Relaxed structures from a DFT study of an O vacancy near the interface of amorphous HfO2 on amorphous InGa3Zn2O8

They can include metastable forms and reference structures, such as a clean host or a free molecule. Learned potentials proposed many of the starting structures, and made any amorphous part.

A reaction's end (Ga30H2Hf40In10O159Zn20), relaxed in r2SCAN:
261
Lattice="11 0 0 0 11 0 0 0 25.96" pbc="T T T"
O 6.229 8.423 0.022
Ga 0.825 4.856 0.17
O 0.572 1.337 0.389
Ga 1.771 9.396 0.567
O 4.259 0.022 0.67
O 4.488 5.762 0.737
O 10.236 5.873 0.943
O 0.409 8.16 0.855
O 3.407 8.485 0.899
Zn 4.759 1.913 1.015
In 9.71 2.444 1.087
O 7.692 9.992 1.3
O 1.803 5.572 1.628
Zn 7.265 0.854 1.725
O 7.149 5.852 1.699
Zn 7.022 8.026 1.797
In 9.774 9.835 1.81
O 1.038 10.403 1.97
Ga 1.375 1.317 2.123
O 6.273 2.655 2.119
Zn 5.671 4.589 2.056
Ga 4.453 9.796 2.091
O 3.132 2.062 2.192
Ga 0.498 6.827 2.246
O 0.598 3.123 2.298
O 8.94 7.81 2.363
O 9.286 0.914 2.521
Ga 8.846 5.75 2.527
In 3.454 6.801 2.451
Zn 2.564 3.909 2.609
O 9.027 3.806 2.697
O 5.198 8.105 2.868
O 5.728 0.074 2.984
O 1.713 7.896 3.113
O 4.195 4.905 3.339
O 3.306 10.185 3.492
Zn 7.544 2.88 3.62
O 10.577 5.904 3.562
Zn 4.004 0.995 3.736
Ga 10.849 4.092 3.693
Ga 1.482 9.669 3.77
O 10.315 9.655 3.943
O 1.101 0.915 4.029
O 8.165 6.098 4.316
O 1.857 4.261 4.543
In 9.045 8.004 4.53
Ga 6.616 10.633 4.513
In 10.014 0.742 4.581
Ga 5.413 7.88 4.737
O 7.058 8.883 4.692
O 3.423 6.905 4.835
O 7.908 0.936 4.996
O 10.385 2.953 5.075
O 6.619 3.593 5.087
Ga 3.503 5.081 5.132
O 3.758 2.062 5.237
In 1.755 2.353 5.465
Ga 7.213 5.221 5.57
O 1.568 9.255 5.604
O 5.826 6.396 5.72
O 5.696 0.124 6.049
Ga 2.738 7.998 6.148
Zn 5.103 2.968 6.197
O 4.552 8.645 6.353
O 9.66 8.01 6.497
O 10.574 0.284 6.592
H 1.439 0.525 6.642
H 2.2 0.556 6.674
Ga 7.245 0.959 6.798
Ga 10.336 3.565 6.844
O 4.003 4.518 6.83
Zn 0.021 9.356 6.787
O 10.537 5.332 7.132
O 1.004 2.912 7.312
O 7.951 5.183 7.278
Ga 4.508 10.321 7.288
Zn 5.633 7.237 7.43
O 6.282 2.304 7.586
O 9.095 2.447 7.625
Ga 9.104 6.66 7.626
O 2.106 7.37 7.743
O 8.209 10.811 7.889
Ga 9.801 0.758 8.194
O 7.387 7.622 8.24
Zn 0.933 5.874 8.262
In 7.647 3.602 8.695
O 0.619 9.713 8.659
O 5.758 10.324 8.678
Ga 4.172 4.644 8.8
Ga 2.471 10.279 8.755
O 4.559 6.624 8.914
Ga 7.443 9.383 8.902
Zn 1.794 2.566 8.951
O 3.787 2.824 9.106
Zn 5.466 1.478 9.205
O 10.211 6.856 9.203
Ga 2.864 7.348 9.513
O 5.993 4.592 9.613
O 2.381 5.4 9.584
O 2.031 0.725 9.822
O 3.442 9.091 9.877
O 9.938 0.981 10.028
Ga 10.809 8.667 9.981
O 7.195 2.002 10.082
O 9.014 9.269 10.108
In 6.327 6.614 10.22
O 8.88 4.123 10.446
O 6.485 8.786 10.536
O 1.305 7.674 10.629
O 1.185 3.054 10.733
Ga 9.588 5.835 10.674
O 4.867 0.699 10.835
Ga 4.932 9.864 10.753
Zn 0.58 0.383 11.037
Ga 8.337 0.893 11.012
In 3.294 1.957 11.183
O 8.171 6.801 11.194
Ga 1.862 4.736 11.39
Zn 7.228 3.428 11.548
O 3.574 3.991 11.662
O 0.004 5.244 11.677
Ga 8.039 8.739 11.694
O 0.162 9.578 11.84
O 5.082 6.679 11.909
In 10.284 3.095 11.99
O 7.794 10.619 12.212
O 8.341 2.063 12.507
Ga 4.734 5.04 12.532
Ga 1.158 7.994 12.493
O 4.752 9.462 12.523
O 10.992 1.236 12.732
O 2.145 6.265 12.84
O 2.777 0.867 12.89
O 6.261 4.123 12.966
Zn 5.778 8.012 13.242
O 1.307 3.656 13.31
O 10.627 7.346 13.398
O 7.682 8.194 13.4
Zn 10.376 10.408 13.407
Zn 3.479 10.188 13.627
O 9.732 4.147 13.81
Hf 0.287 5.46 13.861
O 2.145 8.587 14.047
Hf 7.417 0.754 14.072
Hf 1.533 1.861 14.079
O 4.32 5.188 14.39
Zn 8.963 7.375 14.563
O 5.716 1.989 14.686
Hf 3.201 6.877 14.711
O 8.953 10.652 14.715
Hf 5.795 3.983 15.023
O 4.947 7.88 14.996
O 0.57 10.822 15.031
O 8.435 2.096 15.335
O 6.146 10.585 15.288
O 1.684 5.617 15.378
O 2.988 2.356 15.485
O 3.327 10.523 15.535
O 7.379 5.027 15.584
O 10.098 5.912 15.61
O 0.32 2.241 15.706
Hf 9.179 4.026 15.808
Hf 9.938 0.83 16.09
Hf 4.604 0.958 16.099
Hf 1.58 9.447 16.13
O 7.95 7.832 16.177
Hf 6.175 8.832 16.431
O 2.697 7.646 16.6
O 10.996 8.095 16.684
O 5.428 3.94 17.015
Hf 1.817 2.982 17.12
O 10.972 4.112 17.083
Hf 0.697 6.196 17.073
O 10.134 10.367 17.483
O 5.947 1.201 17.601
O 5.481 7.169 17.576
O 8.457 4.261 17.725
Hf 9.142 8.478 17.733
Hf 6.866 5.61 17.785
O 9.512 1.823 17.87
O 3.498 1.878 17.879
O 4.948 9.701 17.929
O 7.505 9.687 17.894
O 2.156 10.074 17.881
O 2.194 4.806 18.018
Hf 3.686 8.069 18.426
O 1.044 1.76 18.519
O 8.245 6.834 18.693
Hf 5.27 2.839 18.781
Hf 10.054 3.638 18.907
O 10.757 5.764 18.913
O 1.654 7.508 18.986
Hf 10.061 0.403 19.235
Hf 6.398 10.93 19.195
Hf 2.671 0.494 19.293
O 6.096 4.753 19.418
O 10.133 8.439 19.541
O 3.831 6.442 19.666
O 6.906 2.093 19.788
Hf 1.776 5.611 19.913
O 4.619 0.929 19.98
O 3.249 9.414 20.089
O 8.347 10.806 20.106
O 0.77 10.784 20.165
O 0.733 3.887 20.326
O 8.872 4.523 20.298
O 9.869 2.065 20.444
O 4.184 3.445 20.424
Hf 9.453 6.509 20.446
Hf 0.968 8.77 20.5
O 6.119 9.749 20.913
O 2.356 1.592 21.115
Hf 4.727 5.328 21.169
Hf 7.572 3.274 21.263
O 0.394 6.794 21.274
O 8.041 7.698 21.32
Hf 0.555 2.272 21.519
O 2.647 5.598 21.746
Hf 8.072 9.645 21.793
Hf 4.357 9.059 21.86
O 10.24 9.478 21.925
Hf 4.196 2.011 21.982
O 6.619 4.921 21.983
O 5.266 7.19 22.01
O 2.267 8.448 22.148
O 6.204 2.155 22.506
O 9.114 5.752 22.515
O 4.227 10.975 22.527
O 8.682 2.803 22.906
O 4.22 3.973 22.899
Hf 7.204 6.702 22.946
O 0.477 3.462 23.123
Hf 1.61 6.775 23.065
O 0.408 0.935 23.228
O 7.105 8.747 23.458
O 8.631 10.773 23.477
Hf 10.627 10.16 23.726
Hf 9.658 4.345 23.819
O 3.147 1.725 24.016
O 0.324 8.224 23.976
O 4.232 8.937 24.018
Hf 7.077 2.232 24.403
O 3.066 6.358 24.412
O 0.272 5.799 24.501
O 5.754 5.978 24.462
Hf 3.909 10.878 24.562
O 6.06 0.34 24.708
Hf 1.25 2.166 24.669
Hf 4.108 4.488 24.775
O 8.385 6.739 24.763
O 8.003 3.994 24.998
O 1.902 10.341 24.973
Hf 7.463 9.949 25.123
Hf 4.593 7.468 25.35
O 5.401 3.027 25.419
Hf 10.155 7.373 25.375
O 10.633 3.505 25.516
O 2.297 3.821 25.481
O 9.563 9.445 25.481
Zn 7.187 5.533 25.788
O 8.196 1.359 25.9

A reaction's end (Ga30H2Hf40In10O159Zn20), relaxed in r2SCAN:
261
Lattice="11 0 0 0 11 0 0 0 25.96" pbc="T T T"
O 6.266 8.389 0.011
Ga 0.849 4.847 0.173
O 0.63 1.337 0.368
O 4.288 0.027 0.648
Ga 1.791 9.357 0.554
O 4.506 5.758 0.741
O 0.477 8.083 0.822
O 3.441 8.477 0.885
Zn 4.785 1.911 1.028
O 10.254 5.836 0.955
In 9.735 2.434 1.08
O 7.669 9.993 1.301
O 1.819 5.527 1.65
Zn 7.285 0.877 1.685
O 7.155 5.822 1.702
Zn 7.036 7.997 1.798
In 9.757 9.821 1.785
O 1.002 10.372 1.929
Ga 1.411 1.282 2.101
O 6.314 2.648 2.117
Zn 5.692 4.571 2.125
Ga 4.489 9.793 2.059
O 3.162 2.042 2.216
O 0.612 3.071 2.32
Ga 0.515 6.789 2.251
O 8.966 7.776 2.313
O 9.333 0.885 2.462
Ga 8.859 5.719 2.521
In 3.484 6.785 2.464
Zn 2.565 3.877 2.623
O 9.054 3.785 2.716
O 5.216 8.113 2.868
O 5.739 0.094 2.979
O 1.741 7.87 3.088
O 4.174 4.888 3.354
O 3.275 10.196 3.379
O 10.596 5.873 3.586
Zn 4.018 0.955 3.748
Zn 7.573 2.878 3.666
Ga 10.871 4.054 3.713
Ga 1.485 9.652 3.711
O 10.26 9.634 3.901
O 1.145 0.844 4.02
O 8.128 6.107 4.278
Ga 6.802 10.759 4.425
In 10.079 0.716 4.527
In 9.048 7.977 4.511
O 1.877 4.128 4.597
O 7.134 8.986 4.621
Ga 5.439 8.061 4.741
O 8.041 1.146 4.887
O 3.39 6.853 4.887
O 6.456 3.728 4.953
O 10.422 2.915 5.094
Ga 3.45 5.055 5.152
O 3.75 1.816 5.388
In 1.766 2.202 5.526
Ga 7.117 5.301 5.544
O 1.42 9.192 5.51
O 5.901 6.653 5.819
O 4.305 9.028 5.938
O 6.017 0.315 5.968
Zn 5.105 2.916 6.135
Ga 2.686 8.052 6.075
O 9.642 7.904 6.503
O 10.486 0.218 6.556
Zn 10.95 9.322 6.732
Ga 7.538 1.156 6.797
O 4.027 4.489 6.821
Ga 10.33 3.442 6.873
O 8.032 5.058 7.14
Ga 4.879 10.402 7.059
H 2.387 10.596 7.249
O 10.581 5.179 7.315
O 0.94 2.632 7.354
O 6.345 2.393 7.532
Zn 5.742 7.436 7.529
O 9.049 2.311 7.612
Ga 9.159 6.53 7.644
O 2.046 7.48 7.718
H 4.329 0.539 7.98
O 5.94 9.284 7.995
O 8.155 10.849 8.052
Ga 9.894 0.55 8.287
Zn 0.945 5.932 8.347
O 7.599 7.337 8.47
In 7.659 3.641 8.691
O 0.267 9.853 8.722
Ga 4.182 4.721 8.768
Ga 2.148 10.343 8.753
O 4.559 6.669 8.892
Ga 7.564 9.218 8.872
Zn 1.758 2.624 9.007
Zn 5.367 1.667 9.076
O 3.742 2.911 9.142
O 10.274 6.877 9.268
Ga 2.889 7.433 9.44
O 5.977 4.621 9.586
O 2.397 5.473 9.612
O 3.448 9.238 9.554
O 1.973 0.753 9.908
O 9.889 1.04 10.099
O 7.099 2.079 10.094
Ga 10.746 8.665 10.069
In 6.363 6.611 10.229
O 8.97 9.273 10.209
O 8.848 4.188 10.442
O 6.422 8.867 10.499
O 4.87 0.623 10.608
O 1.395 7.85 10.621
Ga 9.554 5.895 10.725
Ga 4.805 9.814 10.744
O 1.139 3.117 10.753
Ga 8.238 0.938 10.99
Zn 0.515 0.443 11.116
In 3.355 1.946 11.163
O 8.15 6.844 11.323
Ga 1.86 4.774 11.411
Zn 7.222 3.482 11.562
O 3.558 3.983 11.691
O 10.992 5.297 11.692
Ga 7.931 8.814 11.742
O 5.083 6.686 11.882
O 0.136 9.614 11.877
In 10.269 3.117 11.991
O 7.653 10.698 12.22
O 4.492 9.342 12.45
O 8.348 2.102 12.492
Ga 4.721 5.057 12.526
Ga 1.168 8.041 12.509
O 0.028 1.292 12.817
O 2.129 6.322 12.834
O 2.874 0.947 12.911
O 6.239 4.141 12.984
Zn 5.694 8.025 13.231
O 1.325 3.733 13.324
O 10.599 7.4 13.392
O 7.58 8.295 13.451
Zn 10.4 10.425 13.462
Zn 3.44 10.219 13.681
O 9.733 4.171 13.806
Hf 0.258 5.511 13.861
Hf 7.426 0.801 14.085
Hf 1.604 1.96 14.079
O 2.107 8.616 14.093
O 4.294 5.239 14.375
Zn 8.937 7.458 14.539
O 5.745 2.023 14.699
Hf 3.175 6.913 14.725
O 8.944 10.68 14.725
Hf 5.733 4.013 15.042
O 4.912 7.936 14.999
O 0.543 10.78 15.057
O 8.487 2.135 15.332
O 6.128 10.613 15.275
O 1.661 5.654 15.37
O 3.068 2.46 15.488
O 7.325 5.061 15.587
O 10.071 5.953 15.602
O 3.296 10.587 15.561
O 0.441 2.187 15.74
Hf 9.129 4.091 15.796
Hf 9.966 0.853 16.095
Hf 4.616 0.991 16.111
O 7.953 7.867 16.172
Hf 1.555 9.452 16.17
Hf 6.174 8.86 16.43
O 2.691 7.659 16.618
O 10.988 8.101 16.707
O 5.408 3.948 17.032
O 10.955 4.112 17.046
Hf 1.84 2.993 17.139
Hf 0.681 6.199 17.075
O 10.136 10.381 17.49
O 5.956 1.211 17.61
O 5.479 7.186 17.564
O 8.44 4.272 17.717
Hf 9.137 8.493 17.744
Hf 6.849 5.628 17.8
O 9.526 1.83 17.874
O 3.5 1.872 17.884
O 4.949 9.712 17.933
O 7.501 9.706 17.896
O 2.155 10.077 17.913
O 2.18 4.826 18.013
Hf 3.683 8.083 18.438
O 1.052 1.784 18.55
O 8.238 6.846 18.689
Hf 5.276 2.844 18.798
Hf 10.054 3.646 18.891
O 10.75 5.765 18.903
O 1.653 7.517 18.999
Hf 10.066 0.414 19.245
Hf 6.403 10.937 19.21
Hf 2.672 0.503 19.312
O 6.082 4.766 19.423
O 10.133 8.443 19.547
O 3.833 6.451 19.671
O 6.916 2.096 19.792
Hf 1.778 5.623 19.919
O 4.626 0.935 19.988
O 3.257 9.42 20.102
O 8.355 10.807 20.116
O 0.77 10.794 20.178
O 0.726 3.901 20.321
O 8.861 4.526 20.27
O 9.855 2.08 20.449
O 4.179 3.446 20.426
Hf 9.458 6.504 20.444
Hf 0.966 8.777 20.514
O 6.132 9.748 20.926
O 2.358 1.604 21.128
Hf 4.734 5.325 21.175
Hf 7.602 3.263 21.272
O 0.4 6.791 21.271
O 8.048 7.688 21.317
Hf 0.551 2.287 21.517
O 2.652 5.593 21.748
Hf 8.091 9.632 21.799
Hf 4.367 9.052 21.865
O 10.259 9.474 21.927
Hf 4.204 2.011 21.991
O 6.631 4.906 21.98
O 5.282 7.182 22.012
O 2.272 8.443 22.158
O 6.217 2.147 22.498
O 9.127 5.728 22.485
O 4.228 10.97 22.521
O 8.693 2.805 22.923
O 4.232 3.971 22.902
Hf 7.221 6.681 22.943
O 0.47 3.472 23.12
Hf 1.618 6.766 23.072
O 0.419 0.931 23.222
O 7.153 8.718 23.472
O 8.654 10.756 23.482
Hf 10.647 10.152 23.733
Hf 9.65 4.364 23.847
O 3.158 1.719 24.01
O 0.308 8.204 23.966
O 4.264 8.93 24.014
Hf 7.089 2.214 24.397
O 3.081 6.356 24.41
O 0.289 5.789 24.509
O 5.769 5.959 24.457
Hf 1.265 2.177 24.65
Hf 3.912 10.867 24.556
O 6.072 0.323 24.684
O 8.427 6.634 24.745
Hf 4.13 4.481 24.783
O 8.014 3.955 25.032
O 1.913 10.299 24.956
Hf 7.473 9.947 25.128
Hf 4.612 7.457 25.349
O 5.411 3.008 25.414
Hf 10.163 7.354 25.387
O 10.652 3.496 25.518
O 2.316 3.819 25.475
O 9.576 9.421 25.497
Zn 7.174 5.496 25.798
O 8.224 1.322 25.87

A reaction's end (Ga30H2Hf40In10O159Zn20), relaxed in r2SCAN:
261
Lattice="11 0 0 0 11 0 0 0 25.96" pbc="T T T"
O 6.213 8.444 0.03
Ga 0.809 4.879 0.172
O 0.526 1.324 0.375
O 4.245 0.013 0.648
Ga 1.756 9.401 0.571
O 4.464 5.77 0.724
O 10.221 5.9 0.94
O 0.423 8.148 0.852
O 3.389 8.487 0.909
Zn 4.728 1.911 0.965
In 9.704 2.447 1.103
O 7.704 9.995 1.296
O 1.779 5.568 1.643
Zn 7.251 0.861 1.732
O 7.141 5.88 1.701
Zn 7.016 8.034 1.796
In 9.756 9.867 1.854
Zn 5.631 4.615 1.992
O 0.988 10.404 1.97
Ga 1.349 1.305 2.114
O 3.093 2.046 2.11
O 6.222 2.678 2.073
Ga 4.428 9.795 2.08
O 0.564 3.086 2.306
Ga 0.497 6.851 2.264
O 8.938 7.84 2.386
Ga 8.86 5.79 2.522
In 3.425 6.783 2.482
O 9.206 0.958 2.6
Zn 2.546 3.873 2.585
O 9.035 3.858 2.642
O 5.736 0.07 2.925
O 5.162 8.091 2.874
O 1.71 7.93 3.134
O 4.17 4.869 3.292
Zn 7.511 3.045 3.481
O 3.287 10.253 3.463
O 10.578 5.912 3.562
Zn 4.044 1.044 3.699
Ga 10.889 4.103 3.721
Ga 1.472 9.716 3.795
O 1.075 0.869 4.047
O 10.294 9.684 3.988
O 8.168 6.123 4.315
O 1.771 4.203 4.522
Ga 6.549 10.615 4.493
In 9.015 8.041 4.562
In 9.937 0.757 4.676
Ga 5.411 7.813 4.721
O 7.002 8.864 4.721
O 3.366 6.744 4.841
O 3.759 2.419 4.943
O 10.329 2.959 5.08
O 6.712 3.566 5.068
Ga 3.49 4.894 5.102
O 7.882 0.647 5.256
In 1.75 2.26 5.461
Ga 7.255 5.209 5.574
O 1.602 9.255 5.616
O 5.845 6.355 5.727
O 5.364 0.212 5.822
Zn 5.216 2.854 6.112
Ga 2.682 7.884 6.095
O 4.497 8.558 6.287
O 9.664 8.06 6.526
O 10.771 0.401 6.636
Ga 10.406 3.612 6.829
O 4.079 4.425 6.819
Zn 0.046 9.428 6.784
Ga 6.995 0.543 6.981
H 3.357 1.417 7.033
O 10.615 5.387 7.069
Ga 4.377 10.243 7.141
O 1.11 2.98 7.274
O 8.03 5.148 7.258
Zn 5.652 7.255 7.404
H 3.449 1.955 7.557
O 6.327 2.184 7.561
Ga 9.163 6.643 7.607
O 2.103 7.357 7.747
O 9.289 2.547 7.791
O 8.383 10.757 7.979
Ga 9.884 0.817 8.209
O 5.97 10.316 8.167
Zn 0.955 5.86 8.291
O 7.419 7.561 8.253
In 7.683 3.553 8.665
Ga 4.206 4.653 8.738
O 0.612 9.688 8.684
Ga 2.449 10.264 8.714
O 4.575 6.623 8.885
Ga 7.542 9.326 8.882
Zn 1.736 2.586 8.971
Zn 5.45 1.606 9.216
O 3.787 2.863 9.181
O 10.228 6.818 9.222
O 6.021 4.579 9.527
Ga 2.883 7.339 9.497
O 2.406 5.394 9.595
O 2.019 0.726 9.787
O 3.489 9.085 9.818
Ga 10.83 8.632 9.999
O 9.949 0.978 10.081
O 7.178 2.009 10.115
In 6.347 6.596 10.164
O 9.041 9.21 10.167
O 6.462 8.854 10.444
O 8.875 4.116 10.483
O 1.347 7.675 10.64
O 4.808 0.6 10.664
Ga 9.576 5.827 10.7
O 1.196 3.05 10.751
Ga 4.88 9.797 10.845
Zn 0.589 0.355 11.033
Ga 8.332 0.881 11.016
In 3.293 1.933 11.174
O 8.143 6.795 11.198
Ga 1.883 4.737 11.4
Zn 7.282 3.444 11.579
O 3.577 3.962 11.708
O 0.016 5.239 11.682
Ga 8.007 8.741 11.697
O 5.113 6.673 11.87
O 0.201 9.568 11.861
In 10.302 3.072 11.993
O 7.734 10.616 12.206
O 8.364 2.039 12.523
Ga 4.749 5.04 12.52
Ga 1.174 7.982 12.506
O 4.751 9.422 12.589
O 0.041 1.226 12.744
O 2.842 0.864 12.9
O 2.159 6.261 12.851
O 6.269 4.12 12.97
O 1.315 3.65 13.322
Zn 5.789 7.944 13.273
O 10.632 7.337 13.398
O 7.679 8.19 13.402
Zn 10.418 10.402 13.421
Zn 3.472 10.17 13.682
O 9.738 4.134 13.811
Hf 0.289 5.447 13.864
Hf 7.432 0.748 14.08
Hf 1.572 1.86 14.084
O 2.15 8.578 14.068
O 4.334 5.202 14.377
Zn 8.978 7.388 14.568
O 5.738 1.985 14.69
Hf 3.199 6.868 14.732
O 8.977 10.649 14.708
Hf 5.785 3.98 15.028
O 4.949 7.871 15.015
O 0.59 10.809 15.039
O 8.457 2.091 15.341
O 6.153 10.58 15.294
O 1.686 5.604 15.385
O 3.026 2.375 15.486
O 7.371 5.024 15.584
O 10.098 5.908 15.608
O 3.326 10.528 15.57
O 0.366 2.222 15.713
Hf 9.168 4.03 15.809
Hf 9.961 0.83 16.091
Hf 4.619 0.96 16.11
O 7.956 7.839 16.175
Hf 1.572 9.437 16.16
Hf 6.18 8.834 16.446
O 2.696 7.641 16.615
O 10.994 8.084 16.69
O 5.425 3.941 17.02
Hf 1.831 2.982 17.125
O 10.968 4.103 17.079
Hf 0.691 6.183 17.078
O 10.152 10.363 17.482
O 5.957 1.205 17.608
O 5.486 7.171 17.588
O 8.455 4.259 17.727
Hf 9.144 8.478 17.74
Hf 6.863 5.609 17.794
O 9.524 1.819 17.87
O 3.505 1.873 17.881
O 4.954 9.704 17.939
O 7.512 9.691 17.9
O 2.156 10.062 17.904
O 2.189 4.808 18.022
Hf 3.685 8.073 18.44
O 1.056 1.762 18.523
O 8.244 6.835 18.695
Hf 5.273 2.84 18.791
Hf 10.055 3.638 18.909
O 10.753 5.764 18.914
O 1.654 7.512 19
Hf 10.064 0.401 19.239
Hf 6.402 10.934 19.206
Hf 2.674 0.498 19.302
O 6.1 4.751 19.425
O 10.13 8.445 19.547
O 3.829 6.439 19.666
O 6.91 2.097 19.795
Hf 1.773 5.616 19.919
O 4.623 0.936 19.984
O 3.257 9.418 20.098
O 8.349 10.81 20.111
O 0.771 10.789 20.172
O 0.731 3.891 20.328
O 8.873 4.524 20.299
O 9.874 2.065 20.442
O 4.18 3.45 20.425
Hf 9.448 6.512 20.453
Hf 0.964 8.776 20.508
O 6.121 9.758 20.921
O 2.356 1.598 21.118
Hf 4.722 5.333 21.177
Hf 7.568 3.285 21.27
O 0.387 6.797 21.277
O 8.042 7.706 21.325
Hf 0.554 2.276 21.524
O 2.643 5.609 21.749
Hf 8.076 9.653 21.802
Hf 4.359 9.066 21.867
O 10.24 9.489 21.934
Hf 4.192 2.021 21.99
O 6.614 4.93 21.988
O 5.263 7.197 22.008
O 2.263 8.456 22.151
O 6.199 2.166 22.507
O 9.106 5.756 22.515
O 4.225 10.985 22.526
O 8.679 2.81 22.908
O 4.211 3.984 22.895
Hf 7.198 6.713 22.951
O 0.469 3.47 23.126
Hf 1.601 6.785 23.07
O 0.407 0.946 23.23
O 7.101 8.759 23.461
O 8.63 10.786 23.485
Hf 10.63 10.172 23.739
Hf 9.652 4.355 23.825
O 3.132 1.734 24.019
O 0.324 8.236 23.977
O 4.222 8.942 24.018
Hf 7.073 2.239 24.404
O 3.058 6.373 24.411
O 0.261 5.811 24.499
O 5.748 5.996 24.466
Hf 3.892 10.882 24.558
O 6.057 0.35 24.709
Hf 1.234 2.181 24.677
Hf 4.094 4.504 24.772
O 8.379 6.754 24.762
O 7.992 4.005 24.995
O 1.886 10.345 24.974
Hf 7.462 9.962 25.128
O 5.389 3.039 25.396
Hf 10.149 7.393 25.378
Hf 4.581 7.481 25.36
O 10.625 3.52 25.524
O 2.283 3.838 25.48
O 9.567 9.456 25.484
Zn 7.19 5.549 25.79
O 8.187 1.371 25.916
